Relaxed structures from a DFT study of these cases:
- a layer of atomic F on the Ni/Si-terminated NiSi(111) surface; axes b < a < c, 10.4 F atoms/nm²
- subsurface interstitial F under the Ni/Si-terminated NiSi(111) surface; axes b < a < c
- inward diffusion of F at the Ni/Si-terminated NiSi(111) surface; axes b < a < c
- outward diffusion of F at the Ni/Si-terminated NiSi(111) surface; axes b < a < c
- the transition state for diffusion of F into the Ni/Si-terminated NiSi(111) surface; axes b < a < c

They can include metastable forms, forms that only their symmetry keeps from distorting, and reference structures, such as a clean host or a free molecule. Many lattices were held, and may come from another functional. Learned potentials proposed many of the starting structures, and made any amorphous part.

A slab (8 F, 36 Ni and 40 Si atoms), relaxed in rev-vdW-DF2 with the first 26 atoms held:
84
Lattice="10.154 0 0 -0.47 7.5943 0 0 0 24.3" pbc="T T F"
Si 8.977 0.833 5.5
Si 3.665 4.63 5.5
Ni 1.128 0.699 5.714
Ni 5.97 4.496 5.714
Si 5.958 2.223 5.849
Si 0.646 6.02 5.849
Si 3.379 1.497 5.925
Si 8.221 5.294 5.925
Ni 8.209 3.022 6.06
Ni 2.897 6.819 6.06
Si 0.36 2.887 6.274
Si 5.202 6.684 6.274
Ni 7.278 0.711 7.01
Ni 1.966 4.508 7.01
Ni 4.285 3.147 7.279
Ni 9.127 6.944 7.279
Si 1.049 0.97 8.015
Si 5.891 4.768 8.015
Ni 3.354 0.836 8.229
Ni 8.196 4.633 8.229
Si 5.605 1.635 8.44
Si 8.184 2.361 8.365
Si 0.293 5.432 8.44
Si 2.872 6.158 8.365
Ni 0.281 3.159 8.575
Ni 5.123 6.956 8.575
Si 2.588 3.026 8.771
Si 7.428 6.823 8.789
Ni 9.502 0.85 9.56
Ni 4.203 4.657 9.558
Ni 6.507 3.29 9.817
Ni 1.171 7.091 9.805
Si 3.237 1.148 10.513
Si 8.089 4.946 10.526
Ni 5.549 1.002 10.719
Ni 0.25 4.796 10.735
Si 0.23 2.526 10.875
Si 2.504 5.583 10.937
Si 5.071 6.332 10.889
Si 7.798 1.754 11.003
Ni 2.482 3.31 11.078
Ni 7.321 7.095 11.124
Si 4.799 3.187 11.333
Si 9.624 6.962 11.347
Ni 1.546 1.009 12.033
Ni 6.386 4.852 12.041
Ni 8.687 3.46 12.263
Ni 3.402 7.276 12.281
Si 5.436 1.287 13.022
Si 0.126 5.043 13.071
Ni 2.499 4.918 13.195
Ni 7.763 1.181 13.329
Si 9.992 1.904 13.399
Si 2.385 2.683 13.426
Si 4.734 5.792 13.516
Ni 4.665 3.475 13.618
Si 7.197 6.492 13.592
Ni 9.514 7.212 13.642
Si 1.659 7.025 13.687
Si 7.018 3.412 13.767
Ni 3.58 1.13 14.619
Ni 8.609 5.019 14.625
Ni 0.657 3.545 14.814
Ni 5.94 0.004 14.861
Si 5.234 2.271 15.532
Si 2.172 5.087 15.544
Ni 9.674 1.298 15.579
Ni 4.459 5.044 15.696
Ni 1.278 7.301 15.802
Si 1.758 1.963 16.006
Ni 6.701 3.818 15.956
Si 7.463 1.425 16.234
Si 8.917 6.697 16.193
Si 3.608 7.048 16.24
Si 8.99 3.446 16.271
F 0.029 6.408 17.284
F 7.721 6.445 17.273
F 2.226 2.452 17.481
Si 5.399 4.552 17.7
F 7.13 1.203 17.817
F 9.36 3.734 17.825
F 3.667 7.52 17.789
F 4.686 3.364 18.524
F 5.712 5.63 18.838

A slab (8 F, 36 Ni and 40 Si atoms), relaxed in rev-vdW-DF2 with the first 26 atoms held:
84
Lattice="10.154 0 0 -0.47 7.5943 0 0 0 24.3" pbc="T T F"
Si 8.977 0.833 5.5
Si 3.665 4.63 5.5
Ni 1.128 0.699 5.714
Ni 5.97 4.496 5.714
Si 5.958 2.223 5.849
Si 0.646 6.02 5.849
Si 3.379 1.497 5.925
Si 8.221 5.294 5.925
Ni 8.209 3.022 6.06
Ni 2.897 6.819 6.06
Si 0.36 2.887 6.274
Si 5.202 6.684 6.274
Ni 7.278 0.711 7.01
Ni 1.966 4.508 7.01
Ni 4.285 3.147 7.279
Ni 9.127 6.944 7.279
Si 1.049 0.97 8.015
Si 5.891 4.768 8.015
Ni 3.354 0.836 8.229
Ni 8.196 4.633 8.229
Si 5.605 1.635 8.44
Si 8.184 2.361 8.365
Si 0.293 5.432 8.44
Si 2.872 6.158 8.365
Ni 0.281 3.159 8.575
Ni 5.123 6.956 8.575
Si 2.585 3.022 8.801
Si 7.429 6.829 8.778
Ni 4.187 4.648 9.546
Ni 9.505 0.862 9.575
Ni 6.523 3.304 9.813
Ni 1.173 7.076 9.824
Si 3.257 1.139 10.508
Si 8.088 4.962 10.523
Ni 5.6 1.045 10.61
Ni 0.235 4.797 10.776
Si 0.252 2.527 10.883
Si 5.035 6.347 10.857
Si 7.811 1.767 11.039
Si 2.452 5.506 10.977
Ni 7.292 7.108 11.101
Ni 2.504 3.274 11.164
Si 4.8 3.213 11.312
Si 9.615 6.964 11.36
Ni 1.553 1.017 12.042
Ni 6.359 4.874 12
Ni 3.27 7.148 12.173
Ni 8.742 3.492 12.269
F 5.145 0.976 12.737
Si 0.1 5.089 13.178
Ni 7.896 1.207 13.355
Si -0.099 1.924 13.445
Ni 2.424 4.934 13.379
Si 4.644 5.792 13.522
Si 7.181 6.545 13.504
Si 2.42 2.619 13.589
Si 6.999 3.449 13.64
Ni 4.59 3.542 13.575
Ni 9.488 7.213 13.625
Si 1.704 7.187 13.797
Si 5.658 1.626 14.343
Ni 8.456 5.024 14.788
Ni 0.614 3.555 14.901
Ni 3.573 1.361 15.24
Ni 5.551 7.231 15.162
Ni 9.719 1.227 15.606
Ni 4.409 5.044 15.715
Si 2.052 5.159 15.743
Ni 6.551 3.429 15.793
Ni 1.319 7.398 15.932
Si 9.394 6.612 16.181
Si 7.459 1.13 16.31
Si 1.628 2.079 16.319
Si 8.851 3.25 16.257
Si 6.612 5.626 16.297
Si 3.589 7.04 16.478
Si 4.434 2.988 16.588
F 9.045 3.569 17.828
F 9.393 6.297 17.775
F 7.217 1.035 17.919
F 1.675 2.474 17.893
F 6.815 5.754 17.894
F 3.72 7.235 18.076
F 4.464 2.724 18.18

A slab (8 F, 36 Ni and 40 Si atoms), relaxed in rev-vdW-DF2 with the first 26 atoms held:
84
Lattice="10.154 0 0 -0.47 7.5943 0 0 0 24.3" pbc="T T F"
Si 8.977 0.833 5.5
Si 3.665 4.63 5.5
Ni 1.128 0.699 5.714
Ni 5.97 4.496 5.714
Si 5.958 2.223 5.849
Si 0.646 6.02 5.849
Si 3.379 1.497 5.925
Si 8.221 5.294 5.925
Ni 8.209 3.022 6.06
Ni 2.897 6.819 6.06
Si 0.36 2.887 6.274
Si 5.202 6.684 6.274
Ni 7.278 0.711 7.01
Ni 1.966 4.508 7.01
Ni 4.285 3.147 7.279
Ni 9.127 6.944 7.279
Si 1.049 0.97 8.015
Si 5.891 4.768 8.015
Ni 3.354 0.836 8.229
Ni 8.196 4.633 8.229
Si 5.605 1.635 8.44
Si 8.184 2.361 8.365
Si 0.293 5.432 8.44
Si 2.872 6.158 8.365
Ni 0.281 3.159 8.575
Ni 5.123 6.956 8.575
Si 2.588 3.029 8.745
Si 7.427 6.824 8.772
Ni 9.495 0.853 9.562
Ni 4.212 4.681 9.561
Ni 6.475 3.283 9.819
Ni 1.184 7.065 9.793
Si 3.218 1.16 10.521
Si 8.094 4.925 10.506
Ni 5.554 1.036 10.801
Ni 0.254 4.79 10.768
Si 0.225 2.512 10.896
Si 5.06 6.368 10.867
Si 7.798 1.778 11.003
Ni 2.438 3.327 10.962
Si 2.485 5.57 11.005
Ni 7.323 7.1 11.084
Si 4.733 3.191 11.341
Si 9.608 6.914 11.318
Ni 1.43 0.874 11.971
Ni 6.384 4.857 11.981
Ni 3.374 7.309 12.241
Ni 8.739 3.505 12.283
Si 5.369 1.288 13.249
F 2.204 2.42 13.218
Si 0.164 5.073 13.17
Ni 7.735 1.139 13.279
Ni 2.552 5.092 13.367
Si 4.76 5.829 13.41
Si 9.914 1.923 13.474
Si 7.241 6.473 13.467
Ni 4.78 3.528 13.565
Ni 9.491 7.22 13.608
Si 7.018 3.33 13.658
Si 1.707 7.173 13.767
Si 2.815 3.239 14.675
Ni 8.525 5.038 14.769
Ni 5.544 7.389 14.947
Ni 3.87 1.3 15.121
Ni 0.541 3.65 15.058
Ni 9.717 1.237 15.623
Ni 4.344 5.009 15.573
Ni 6.639 3.568 15.782
Si 1.983 5.35 15.757
Ni 1.409 7.523 15.908
Si 6.567 5.778 16.096
Si 9.509 6.613 16.131
Si 7.352 1.24 16.189
Si 8.826 3.254 16.325
Si 1.52 2.048 16.418
Si 3.731 7.066 16.422
Si 4.71 2.879 16.523
F 6.8 5.94 17.691
F 9.457 6.233 17.708
F 7.159 1.058 17.805
F 1.79 2.664 17.886
F 9.004 3.54 17.905
F 3.908 7.212 18.018
F 4.472 2.646 18.097

A slab (8 F, 36 Ni and 40 Si atoms), relaxed in rev-vdW-DF2 with the first 26 atoms held:
84
Lattice="10.154 0 0 -0.47 7.5943 0 0 0 24.3" pbc="T T F"
Si 8.977 0.833 5.5
Si 3.665 4.63 5.5
Ni 1.128 0.699 5.714
Ni 5.97 4.496 5.714
Si 5.958 2.223 5.849
Si 0.646 6.02 5.849
Si 3.379 1.497 5.925
Si 8.221 5.294 5.925
Ni 8.209 3.022 6.06
Ni 2.897 6.819 6.06
Si 0.36 2.887 6.274
Si 5.202 6.684 6.274
Ni 7.278 0.711 7.01
Ni 1.966 4.508 7.01
Ni 4.285 3.147 7.279
Ni 9.127 6.944 7.279
Si 1.049 0.97 8.015
Si 5.891 4.768 8.015
Ni 3.354 0.836 8.229
Ni 8.196 4.633 8.229
Si 5.605 1.635 8.44
Si 8.184 2.361 8.365
Si 0.293 5.432 8.44
Si 2.872 6.158 8.365
Ni 0.281 3.159 8.575
Ni 5.123 6.956 8.575
Si 2.591 3.04 8.788
Si 7.425 6.813 8.792
Ni 9.495 0.848 9.539
Ni 4.199 4.66 9.582
Ni 6.493 3.276 9.829
Ni 1.214 7.103 9.818
Si 3.246 1.171 10.524
Si 8.108 4.925 10.508
Ni 0.297 4.843 10.599
Ni 5.546 1.003 10.776
Si 0.194 2.543 10.846
Si 5.086 6.331 10.884
Si 7.755 1.688 10.999
Ni 2.468 3.323 11.124
Si 2.508 5.575 11.057
Ni 7.34 7.058 11.135
Si 9.636 7.015 11.312
Si 4.786 3.159 11.361
Ni 1.521 1.087 12.007
Ni 6.398 4.823 12.04
Ni 8.567 3.331 12.175
Ni 3.429 7.305 12.274
F -0.115 4.714 12.677
Si 5.451 1.293 13.21
Ni 7.766 1.171 13.429
Si 4.781 5.78 13.446
Si 9.972 2 13.519
Si 2.373 2.739 13.506
Ni 2.61 5.017 13.453
Ni 4.667 3.438 13.609
Si 7.292 6.447 13.567
Ni 9.457 7.349 13.575
Si 1.711 7.296 13.683
Si 7.02 3.419 13.802
Si 0.329 5.439 14.227
Ni 3.653 1.259 14.838
Ni 5.561 7.405 14.95
Ni 0.709 3.459 15.125
Ni 8.461 5.167 15.203
Ni 4.503 5.051 15.581
Ni 9.744 1.257 15.706
Ni 1.292 7.237 15.846
Ni 6.69 3.604 15.939
Si 2.249 5.01 15.922
Si 7.358 1.292 16.217
Si 4.629 2.822 16.209
Si 1.776 1.863 16.282
Si 6.56 5.883 16.322
Si 3.636 7.08 16.291
Si 8.942 3.261 16.453
Si 9.29 6.808 16.583
F 7.143 1.118 17.836
F 4.502 2.584 17.809
F 1.939 2.093 17.874
F 6.568 5.997 17.938
F 3.776 7.341 17.878
F 9.154 3.54 18.031
F 9.353 6.535 18.173

A slab (8 F, 36 Ni and 40 Si atoms), relaxed in rev-vdW-DF2 with the first 26 atoms held:
84
Lattice="10.154 0 0 -0.47 7.5943 0 0 0 24.3" pbc="T T F"
Si 8.977 0.833 5.5
Si 3.665 4.63 5.5
Ni 1.128 0.699 5.714
Ni 5.97 4.496 5.714
Si 5.958 2.223 5.849
Si 0.646 6.02 5.849
Si 3.379 1.497 5.925
Si 8.221 5.294 5.925
Ni 8.209 3.022 6.06
Ni 2.897 6.819 6.06
Si 0.36 2.887 6.274
Si 5.202 6.684 6.274
Ni 7.278 0.711 7.01
Ni 1.966 4.508 7.01
Ni 4.285 3.147 7.279
Ni 9.127 6.944 7.279
Si 1.049 0.97 8.015
Si 5.891 4.768 8.015
Ni 3.354 0.836 8.229
Ni 8.196 4.633 8.229
Si 5.605 1.635 8.44
Si 8.184 2.361 8.365
Si 0.293 5.432 8.44
Si 2.872 6.158 8.365
Ni 0.281 3.159 8.575
Ni 5.123 6.956 8.575
Si 7.425 6.816 8.735
Si 2.586 3.03 8.779
Ni 9.519 0.869 9.544
Ni 4.185 4.651 9.564
Ni 6.484 3.276 9.8
Ni 1.154 7.081 9.822
Si 3.245 1.139 10.508
Si 8.053 4.962 10.526
Ni 5.557 0.994 10.78
Ni 0.231 4.825 10.79
Si 7.8 1.758 10.931
Si 0.228 2.556 10.856
Si 5.06 6.312 10.917
Si 2.483 5.579 10.979
Ni 7.264 7.108 10.957
Ni 2.483 3.309 11.103
Si 4.775 3.132 11.34
Si 9.554 6.994 11.349
Ni 1.533 1.045 11.991
Ni 6.29 4.705 12.003
Ni 8.673 3.478 12.204
Ni 3.393 7.301 12.271
Si 5.45 1.223 13.214
Ni 7.817 1.225 13.21
Si 0.006 5.087 13.192
Ni 2.403 4.921 13.268
Si 10.022 1.989 13.397
F 7.102 6.088 13.402
Si 2.383 2.653 13.467
Si 4.609 5.754 13.502
Ni 4.639 3.414 13.62
Ni 9.601 7.315 13.587
Si 6.989 3.265 13.702
Si 1.701 7.115 13.695
Ni 3.675 1.265 14.804
Si 7.644 7.218 14.792
Ni 0.615 3.58 14.868
Ni 8.635 5.15 15.08
Ni 5.414 7.504 15.162
Ni 9.69 1.241 15.625
Ni 4.432 5.018 15.627
Si 2.08 5.185 15.644
Ni 6.734 3.634 15.84
Ni 1.375 7.448 15.824
Si 1.701 2.062 16.132
Si 4.722 2.76 16.156
Si 7.295 1.452 16.356
Si 9.002 3.315 16.357
Si 6.431 5.765 16.383
Si 3.559 7.049 16.391
Si 9.601 6.665 16.45
F 4.543 2.407 17.729
F 1.933 2.529 17.667
F 9.256 3.551 17.936
F 6.688 6.113 17.933
F 7.22 1.208 17.959
F 9.379 6.397 18.023
F 3.652 7.233 17.991

A slab (8 F, 36 Ni and 40 Si atoms), relaxed in rev-vdW-DF2 with the first 26 atoms held:
84
Lattice="10.154 0 0 -0.47 7.5943 0 0 0 24.3" pbc="T T F"
Si 8.977 0.833 5.5
Si 3.665 4.63 5.5
Ni 1.128 0.699 5.714
Ni 5.97 4.496 5.714
Si 5.958 2.223 5.849
Si 0.646 6.02 5.849
Si 3.379 1.497 5.925
Si 8.221 5.294 5.925
Ni 8.209 3.022 6.06
Ni 2.897 6.819 6.06
Si 0.36 2.887 6.274
Si 5.202 6.684 6.274
Ni 7.278 0.711 7.01
Ni 1.966 4.508 7.01
Ni 4.285 3.147 7.279
Ni 9.127 6.944 7.279
Si 1.049 0.97 8.015
Si 5.891 4.768 8.015
Ni 3.354 0.836 8.229
Ni 8.196 4.633 8.229
Si 5.605 1.635 8.44
Si 8.184 2.361 8.365
Si 0.293 5.432 8.44
Si 2.872 6.158 8.365
Ni 0.281 3.159 8.575
Ni 5.123 6.956 8.575
Si 2.589 3.03 8.781
Si 7.428 6.825 8.788
Ni 9.503 0.851 9.553
Ni 4.204 4.652 9.56
Ni 6.51 3.279 9.816
Ni 1.183 7.098 9.802
Si 3.244 1.156 10.521
Si 8.096 4.94 10.517
Ni 0.258 4.795 10.713
Ni 5.565 1.007 10.76
Si 0.222 2.526 10.876
Si 2.511 5.587 10.937
Si 5.086 6.336 10.869
Si 7.803 1.739 11.025
Ni 2.475 3.315 11.107
Ni 7.33 7.087 11.126
Si 4.791 3.161 11.32
Si 9.634 6.974 11.325
Ni 6.381 4.814 12.006
Ni 1.545 1.046 12.053
Ni 8.695 3.447 12.258
Ni 3.416 7.292 12.253
Si 0.134 5.064 13.01
Si 5.438 1.275 13.155
Ni 2.477 4.97 13.214
Ni 7.774 1.117 13.402
Si 4.731 5.767 13.423
Si 9.991 1.94 13.472
Si 2.356 2.721 13.496
Si 7.261 6.428 13.538
Ni 4.638 3.468 13.578
Ni 9.528 7.204 13.604
Si 6.976 3.32 13.695
Si 1.7 7.095 13.661
Ni 8.633 4.902 14.57
Ni 3.684 1.314 14.725
Ni 0.672 3.684 14.879
Ni 5.544 7.403 14.908
Ni 9.617 1.165 15.546
Si 2.282 5.186 15.58
Ni 4.525 5.154 15.603
Ni 6.677 3.836 15.794
Ni 1.388 7.471 15.762
Si 7.06 1.525 16.009
Si -0.119 5.891 16.023
Si 1.554 2.046 16.133
Si 4.656 2.926 16.08
Si 8.873 3.22 16.196
Si 3.666 7.201 16.238
Si 6.523 5.993 16.575
F 7.979 6.792 16.861
F 7.019 1.266 17.63
F 4.396 2.591 17.644
F -0.069 5.727 17.64
F 1.785 2.487 17.672
F 9.04 3.414 17.794
F 3.656 7.444 17.831
F 6.05 5.983 18.122

A slab (8 F, 36 Ni and 40 Si atoms), relaxed in rev-vdW-DF2 with the first 26 atoms held:
84
Lattice="10.154 0 0 -0.47 7.5943 0 0 0 24.3" pbc="T T F"
Si 8.977 0.833 5.5
Si 3.665 4.63 5.5
Ni 1.128 0.699 5.714
Ni 5.97 4.496 5.714
Si 5.958 2.223 5.849
Si 0.646 6.02 5.849
Si 3.379 1.497 5.925
Si 8.221 5.294 5.925
Ni 8.209 3.022 6.06
Ni 2.897 6.819 6.06
Si 0.36 2.887 6.274
Si 5.202 6.684 6.274
Ni 7.278 0.711 7.01
Ni 1.966 4.508 7.01
Ni 4.285 3.147 7.279
Ni 9.127 6.944 7.279
Si 1.049 0.97 8.015
Si 5.891 4.768 8.015
Ni 3.354 0.836 8.229
Ni 8.196 4.633 8.229
Si 5.605 1.635 8.44
Si 8.184 2.361 8.365
Si 0.293 5.432 8.44
Si 2.872 6.158 8.365
Ni 0.281 3.159 8.575
Ni 5.123 6.956 8.575
Si 2.591 3.034 8.801
Si 7.435 6.821 8.757
Ni 9.518 0.863 9.564
Ni 4.192 4.637 9.554
Ni 6.438 3.342 9.779
Ni 1.206 7.078 9.834
Si 3.232 1.169 10.513
Si 8.095 4.945 10.513
Ni 0.283 4.816 10.747
Ni 5.529 1.023 10.81
Si 7.661 1.833 10.853
Si 0.274 2.556 10.903
Si 5.067 6.326 10.864
Si 2.509 5.52 10.974
Ni 7.265 7.063 11.033
Ni 2.504 3.3 11.172
Si 4.817 3.188 11.383
Si 9.708 6.875 11.389
Ni 6.396 4.863 12.041
Ni 1.609 1.036 12.093
Ni 3.356 7.232 12.147
Ni 9.174 1.073 12.165
Ni 8.82 3.641 12.264
Si 5.204 1.17 13.233
Si 0.237 5.081 13.21
Ni 2.589 4.983 13.392
Si 4.781 5.871 13.458
Si 7.366 6.826 13.455
Si 2.534 2.702 13.565
Ni 4.767 3.491 13.618
Si 0.132 1.974 13.777
Si 7.09 3.69 13.813
Ni -0.446 7.205 13.82
Si 1.878 7.199 13.809
F 7.437 2.028 13.879
Ni 8.632 5.136 14.843
Ni 0.786 3.693 15.047
Ni 5.617 7.479 14.97
Ni 3.834 1.467 15.094
Ni 4.572 5.137 15.614
Si 2.267 5.295 15.781
Ni 9.99 1.294 15.883
Ni 1.569 7.533 15.941
Ni 6.783 3.711 15.972
Si 6.737 5.956 16.121
Si 7.466 1.34 16.349
Si 9.717 6.619 16.255
Si 1.935 2.192 16.367
Si 9.032 3.332 16.35
Si 3.834 7.176 16.417
Si 4.714 3.035 16.464
F 6.948 6.064 17.726
F 9.61 6.228 17.824
F 2.041 2.633 17.926
F 9.206 3.594 17.938
F 7.319 1.147 17.96
F 3.994 7.368 18.013
F 4.698 2.795 18.065

A slab (8 F, 36 Ni and 40 Si atoms), relaxed in rev-vdW-DF2 with the first 26 atoms held:
84
Lattice="10.154 0 0 -0.47 7.5943 0 0 0 24.3" pbc="T T F"
Si 8.977 0.833 5.5
Si 3.665 4.63 5.5
Ni 1.128 0.699 5.714
Ni 5.97 4.496 5.714
Si 5.958 2.223 5.849
Si 0.646 6.02 5.849
Si 3.379 1.497 5.925
Si 8.221 5.294 5.925
Ni 8.209 3.022 6.06
Ni 2.897 6.819 6.06
Si 0.36 2.887 6.274
Si 5.202 6.684 6.274
Ni 7.278 0.711 7.01
Ni 1.966 4.508 7.01
Ni 4.285 3.147 7.279
Ni 9.127 6.944 7.279
Si 1.049 0.97 8.015
Si 5.891 4.768 8.015
Ni 3.354 0.836 8.229
Ni 8.196 4.633 8.229
Si 5.605 1.635 8.44
Si 8.184 2.361 8.365
Si 0.293 5.432 8.44
Si 2.872 6.158 8.365
Ni 0.281 3.159 8.575
Ni 5.123 6.956 8.575
Si 2.589 3.03 8.793
Si 7.428 6.815 8.764
Ni 9.517 0.855 9.541
Ni 4.19 4.654 9.564
Ni 6.472 3.301 9.789
Ni 1.172 7.086 9.825
Si 3.254 1.141 10.524
Si 8.075 4.942 10.514
Ni 5.584 1.005 10.788
Ni 0.231 4.814 10.772
Si 7.832 1.793 10.863
Si 0.251 2.528 10.887
Si 5.028 6.337 10.892
Si 2.474 5.553 10.981
Ni 7.302 7.07 11.047
Ni 2.489 3.301 11.12
Si 4.793 3.153 11.349
Si 9.608 6.987 11.352
Ni 1.555 1.024 12.049
Ni 6.339 4.828 12.006
Ni 8.711 3.477 12.212
Ni 3.347 7.266 12.266
Ni 7.747 1.039 12.951
Si 5.356 1.21 13.149
Si 0.049 5.085 13.171
Ni 2.453 4.941 13.305
Si 10.007 1.928 13.437
Si 2.443 2.668 13.494
Si 4.679 5.797 13.5
Si 7.243 6.521 13.533
Ni 4.713 3.45 13.6
Ni 9.506 7.255 13.623
Si 1.672 7.106 13.753
Si 7.045 3.897 13.899
F 7.448 2.269 14.434
Ni 3.779 1.334 14.884
Ni 0.672 3.612 14.852
Ni 8.58 5.235 15.015
Ni 5.544 7.46 15.02
Ni 4.545 5.032 15.642
Ni 9.874 1.352 15.72
Si 2.165 5.219 15.676
Ni 1.459 7.472 15.885
Ni 6.819 3.806 16.139
Si 1.827 2.128 16.153
Si 4.863 2.775 16.308
Si 6.664 6.018 16.297
Si 3.706 7.083 16.347
Si 9.105 3.413 16.448
Si 9.52 6.799 16.384
Si 7.505 1.399 16.587
F 2.037 2.633 17.678
F 4.594 2.455 17.874
F 6.766 6.135 17.913
F 3.812 7.281 17.947
F 9.494 3.716 17.986
F 9.515 6.508 17.98
F 7.398 1.186 18.192

A slab (8 F, 36 Ni and 40 Si atoms), relaxed in rev-vdW-DF2 with the first 26 atoms held:
84
Lattice="10.154 0 0 -0.47 7.5943 0 0 0 24.3" pbc="T T F"
Si 8.977 0.833 5.5
Si 3.665 4.63 5.5
Ni 1.128 0.699 5.714
Ni 5.97 4.496 5.714
Si 5.958 2.223 5.849
Si 0.646 6.02 5.849
Si 3.379 1.497 5.925
Si 8.221 5.294 5.925
Ni 8.209 3.022 6.06
Ni 2.897 6.819 6.06
Si 0.36 2.887 6.274
Si 5.202 6.684 6.274
Ni 7.278 0.711 7.01
Ni 1.966 4.508 7.01
Ni 4.285 3.147 7.279
Ni 9.127 6.944 7.279
Si 1.049 0.97 8.015
Si 5.891 4.768 8.015
Ni 3.354 0.836 8.229
Ni 8.196 4.633 8.229
Si 5.605 1.635 8.44
Si 8.184 2.361 8.365
Si 0.293 5.432 8.44
Si 2.872 6.158 8.365
Ni 0.281 3.159 8.575
Ni 5.123 6.956 8.575
Si 2.592 3.045 8.79
Si 7.425 6.814 8.771
Ni 9.503 0.843 9.542
Ni 4.2 4.663 9.566
Ni 6.526 3.281 9.824
Ni 1.16 7.09 9.804
Si 3.239 1.154 10.499
Si 8.07 4.951 10.521
Ni 5.568 1.01 10.762
Si 0.251 2.538 10.847
Ni 0.249 4.838 10.774
Si 5.002 6.365 10.891
Si 7.822 1.719 10.978
Si 2.476 5.579 10.966
Ni 2.501 3.315 11.124
Ni 7.282 7.07 11.079
Si 4.805 3.135 11.286
Si 9.596 6.975 11.353
Ni 1.528 1.01 11.992
Ni 6.281 4.853 11.985
Ni 8.761 3.436 12.111
Ni 3.317 7.327 12.255
Si 5.355 1.253 13.187
Si -0.029 5.074 13.185
Ni 7.701 0.987 13.271
Ni 2.356 4.937 13.262
Si 10.007 1.893 13.367
Si 4.557 5.841 13.45
Si 2.327 2.642 13.473
Ni 4.488 3.459 13.457
Si 7.265 6.428 13.476
Ni 9.476 7.226 13.639
Si 1.631 7.11 13.712
F 7.581 2.937 13.863
Si 6.475 4.207 14.213
Ni 0.614 3.596 14.825
Ni 3.684 1.313 14.855
Ni 5.549 7.47 14.994
Ni 8.517 5.281 15.124
Ni 9.74 1.344 15.596
Ni 4.569 5.026 15.576
Si 2.151 5.166 15.647
Ni 1.351 7.402 15.845
Si 1.735 2.068 16.097
Si 7.429 1.379 16.332
Si 4.733 2.786 16.287
Ni 6.766 3.743 16.295
Si 3.653 7.074 16.282
Si 9.067 3.382 16.407
Si 6.63 6.042 16.372
Si 9.375 6.882 16.452
F 1.937 2.504 17.646
F 7.301 1.142 17.949
F 4.529 2.436 17.859
F 3.732 7.245 17.886
F 9.435 3.627 17.963
F 6.63 6.082 17.995
F 9.41 6.624 18.05
